Relaxed surfaces of Ba2NiPd2PtTl2In2 (Pm)

Miller indices refer to the conventional cell with roughly a = 4.9 Å, b = 4.6 Å, c = 10.7 Å, beta = 94.2°. A slab's termination, or an adsorbate's site, needn't be the most stable one. Unless it was free, the lattice is the bulk crystal's, which may come from another functional.

A (11-2) slab (6 Ba, 6 In, 3 Ni, 6 Pd, 3 Pt and 6 Tl atoms), relaxed in RPBE with the first 10 atoms held:
30
Lattice="6.8201 0 0 -0.1533 12.8972 0 0 0 23.1272" pbc="T T F"
Pd 4.004 4.126 10.903
In 4.367 11.376 10.929
Pt 1.964 12.818 11.194
Ba 0.643 3.099 11.491
Tl 2.488 6.507 11.576
Tl 5.874 6.489 11.561
Ba 0.895 9.873 11.653
Ni 6.387 0.177 11.931
In 4.023 1.664 12.212
Pd 4.358 8.887 12.224
In 0.434 9.953 8.038
Pd 0.419 2.703 8.321
Pt 4.831 11.354 8.26
Tl 2.099 5.055 8.388
Ba 3.725 1.546 8.504
Tl 5.597 5.025 8.499
Ba 3.92 8.376 8.703
Ni 2.389 11.483 9.004
In 0.25 0.082 9.133
Pd 0.573 7.399 9.215
Pd 1.009 5.599 13.931
In 1.491 0.016 13.996
Pt 5.95 1.512 14.164
Ba 4.519 4.604 14.434
Tl 2.796 7.953 14.65
Ba 4.672 11.417 14.615
Tl 6.286 7.936 14.739
Ni 3.473 1.633 14.768
Pd 1.143 10.288 14.807
In 1.246 3.056 15.098

A (11-2) slab (6 Ba, 6 In, 3 Ni, 6 Pd, 3 Pt and 6 Tl atoms), relaxed in RPBE with the first 17 atoms held:
30
Lattice="6.8201 0 0 -0.1533 12.8972 0 0 0 23.1272" pbc="T T F"
In 0.434 9.953 6.788
Pt 4.831 11.354 7.01
Pd 0.419 2.703 7.071
Tl 2.099 5.055 7.138
Tl 5.597 5.025 7.249
Ba 3.725 1.546 7.254
Ba 3.92 8.376 7.453
Ni 2.389 11.483 7.754
In 0.25 0.082 7.883
Pd 0.573 7.399 7.965
Pd 4.004 4.126 9.653
In 4.367 11.376 9.679
Pt 1.964 12.818 9.944
Ba 0.643 3.099 10.241
Tl 2.488 6.507 10.326
Tl 5.874 6.489 10.311
Ba 0.895 9.873 10.403
Ni 6.42 0.134 10.671
In 4.061 1.645 10.851
Pd 4.296 8.869 10.907
Pd 1.002 5.584 12.676
In 1.332 12.889 12.746
Pt 5.941 1.491 12.87
Ba 4.506 4.576 13.161
Ba 4.663 11.403 13.349
Ni 3.464 1.617 13.424
Tl 2.796 7.939 13.39
Tl 6.275 7.91 13.499
Pd 1.129 10.262 13.554
In 1.238 3.03 13.823

A (11-2) slab (6 Ba, 6 In, 3 Ni, 6 Pd, 3 Pt and 6 Tl atoms), relaxed in RPBE with the first 17 atoms held:
30
Lattice="6.8201 0 0 -0.1533 12.8972 0 0 0 23.1272" pbc="T T F"
In 1.246 3.056 6.779
Ni 3.473 1.633 7.109
Tl 6.286 7.936 7.138
Pd 1.143 10.288 7.07
Tl 2.796 7.953 7.227
Ba 4.672 11.417 7.262
Ba 4.519 4.604 7.443
Pt 5.95 1.512 7.713
In 1.491 0.016 7.882
Pd 1.009 5.599 7.946
In 4.023 1.664 9.666
Pd 4.358 8.887 9.653
Ni 6.387 0.177 9.946
Ba 0.895 9.873 10.224
Tl 2.488 6.507 10.301
Tl 5.874 6.489 10.317
Ba 0.643 3.099 10.386
Pt 1.91 12.868 10.676
In 4.343 11.405 10.849
Pd 4.085 4.149 10.913
Pd 0.575 7.424 12.658
In 0.237 0.114 12.763
Ni 2.377 11.512 12.825
Ba 3.92 8.405 13.15
Ba 3.717 1.571 13.36
Tl 5.591 5.047 13.376
Tl 2.103 5.089 13.498
Pt 4.814 11.378 13.538
Pd 0.426 2.738 13.556
In 0.423 9.986 13.817

A (11-2) slab with O added as an adsorbate (6 Ba, 6 In, 3 Ni, 1 O, 6 Pd, 3 Pt and 6 Tl atoms), relaxed in RPBE with the first 17 atoms held:
31
Lattice="6.8201 0 0 -0.1533 12.8972 0 0 0 23.1272" pbc="T T F"
In 0.434 9.953 6.788
Pt 4.831 11.354 7.01
Pd 0.419 2.703 7.071
Tl 2.099 5.055 7.138
Tl 5.597 5.025 7.249
Ba 3.725 1.546 7.254
Ba 3.92 8.376 7.453
Ni 2.389 11.483 7.754
In 0.25 0.082 7.883
Pd 0.573 7.399 7.965
Pd 4.004 4.126 9.653
In 4.367 11.376 9.679
Pt 1.964 12.818 9.944
Ba 0.643 3.099 10.241
Tl 2.488 6.507 10.326
Tl 5.874 6.489 10.311
Ba 0.895 9.873 10.403
Ni 6.429 0.1 10.644
In 4.082 1.637 10.857
Pd 4.316 8.869 10.937
Pd 0.911 5.788 12.607
In 1.58 0.04 12.722
Pt 6.056 1.464 12.794
Ni 3.594 1.613 13.45
Ba 4.354 4.685 13.353
Tl 2.751 8.019 13.382
Ba 4.707 11.452 13.401
Tl 6.216 8.035 13.55
Pd 1.136 10.338 13.568
In 0.926 3.319 13.944
O 2.954 2.976 14.49

A (11-2) slab with O added as an adsorbate (6 Ba, 6 In, 3 Ni, 1 O, 6 Pd, 3 Pt and 6 Tl atoms), relaxed in RPBE with the first 17 atoms held:
31
Lattice="6.8201 0 0 -0.1533 12.8972 0 0 0 23.1272" pbc="T T F"
In 0.434 9.953 6.788
Pt 4.831 11.354 7.01
Pd 0.419 2.703 7.071
Tl 2.099 5.055 7.138
Tl 5.597 5.025 7.249
Ba 3.725 1.546 7.254
Ba 3.92 8.376 7.453
Ni 2.389 11.483 7.754
In 0.25 0.082 7.883
Pd 0.573 7.399 7.965
Pd 4.004 4.126 9.653
In 4.367 11.376 9.679
Pt 1.964 12.818 9.944
Ba 0.643 3.099 10.241
Tl 2.488 6.507 10.326
Tl 5.874 6.489 10.311
Ba 0.895 9.873 10.403
Ni 6.403 0.157 10.691
In 4.035 1.658 10.908
Pd 4.282 8.872 10.928
Pd 0.946 5.724 12.649
In 1.438 0.108 12.713
Pt 5.928 1.516 12.893
Ba 4.567 11.472 13.322
Ba 4.533 4.748 13.383
Tl 2.731 8.022 13.399
Tl 6.233 8.077 13.452
Pd 1.114 10.37 13.54
Ni 3.349 1.712 13.561
In 1.237 3.197 13.736
O 4.774 2.541 14.359

A (11-2) slab (6 Ba, 6 In, 3 Ni, 6 Pd, 3 Pt and 6 Tl atoms), relaxed in RPBE with the first 17 atoms held:
30
Lattice="6.8201 0 0 -0.1533 12.8972 0 0 0 23.1272" pbc="T T F"
In 0.434 9.953 6.788
Pt 4.831 11.354 7.01
Pd 0.419 2.703 7.071
Tl 2.099 5.055 7.138
Tl 5.597 5.025 7.249
Ba 3.725 1.546 7.254
Ba 3.92 8.376 7.453
Ni 2.389 11.483 7.754
In 0.25 0.082 7.883
Pd 0.573 7.399 7.965
Pd 4.004 4.126 9.653
In 4.367 11.376 9.679
Pt 1.964 12.818 9.944
Ba 0.643 3.099 10.241
Tl 2.488 6.507 10.326
Tl 5.874 6.489 10.311
Ba 0.895 9.873 10.403
Ni 6.418 0.134 10.665
In 4.068 1.638 10.837
Pd 4.283 8.865 10.919
Pd 0.977 5.582 12.673
In 1.315 12.885 12.756
Pt 5.932 1.494 12.865
Ba 4.509 4.577 13.172
Ni 3.454 1.617 13.404
Tl 2.746 7.889 13.441
Tl 6.257 7.941 13.435
Ba 4.64 11.409 13.353
Pd 1.136 10.255 13.537
In 1.237 3.026 13.807

A (11-2) slab with CO added as an adsorbate (6 Ba, 1 C, 6 In, 3 Ni, 1 O, 6 Pd, 3 Pt and 6 Tl atoms), relaxed in RPBE with the first 17 atoms held:
32
Lattice="6.8201 0 0 -0.1533 12.8972 0 0 0 23.1272" pbc="T T F"
In 1.246 3.056 6.779
Ni 3.473 1.633 7.109
Tl 6.286 7.936 7.138
Pd 1.143 10.288 7.07
Tl 2.796 7.953 7.227
Ba 4.672 11.417 7.262
Ba 4.519 4.604 7.443
Pt 5.95 1.512 7.713
In 1.491 0.016 7.882
Pd 1.009 5.599 7.946
In 4.023 1.664 9.666
Pd 4.358 8.887 9.653
Ni 6.387 0.177 9.946
Ba 0.895 9.873 10.224
Tl 2.488 6.507 10.301
Tl 5.874 6.489 10.317
Ba 0.643 3.099 10.386
Pt 1.936 12.831 10.702
Pd 4.08 4.154 10.919
In 4.332 11.426 10.86
Pd 0.619 7.421 12.622
In 0.293 0.148 12.777
Ni 2.409 11.593 13.014
Ba 3.938 8.373 13.134
Ba 3.779 1.701 13.357
Tl 5.649 5.122 13.407
Pd 0.425 2.776 13.543
Tl 2.138 5.091 13.456
Pt 4.909 11.386 13.58
In 0.432 9.954 13.732
C 3.158 11.566 14.694
O 3.011 11.726 15.872

A (11-2) slab with CO added as an adsorbate (6 Ba, 1 C, 6 In, 3 Ni, 1 O, 6 Pd, 3 Pt and 6 Tl atoms), relaxed in RPBE with the first 17 atoms held:
32
Lattice="6.8201 0 0 -0.1533 12.8972 0 0 0 23.1272" pbc="T T F"
In 0.434 9.953 6.788
Pt 4.831 11.354 7.01
Pd 0.419 2.703 7.071
Tl 2.099 5.055 7.138
Tl 5.597 5.025 7.249
Ba 3.725 1.546 7.254
Ba 3.92 8.376 7.453
Ni 2.389 11.483 7.754
In 0.25 0.082 7.883
Pd 0.573 7.399 7.965
Pd 4.004 4.126 9.653
In 4.367 11.376 9.679
Pt 1.964 12.818 9.944
Ba 0.643 3.099 10.241
Tl 2.488 6.507 10.326
Tl 5.874 6.489 10.311
Ba 0.895 9.873 10.403
Ni 6.412 0.117 10.671
In 4.009 1.667 10.944
Pd 4.318 8.871 10.94
In 1.555 0.012 12.722
Pd 1.019 5.641 12.659
Pt 6.045 1.542 12.807
Ba 4.578 4.625 13.221
Tl 2.832 7.937 13.405
Ba 4.73 11.432 13.38
Tl 6.317 7.962 13.493
Pd 1.202 10.286 13.531
Ni 3.574 1.61 13.681
In 1.312 3.084 13.737
C 3.717 1.392 15.408
O 3.829 1.25 16.565
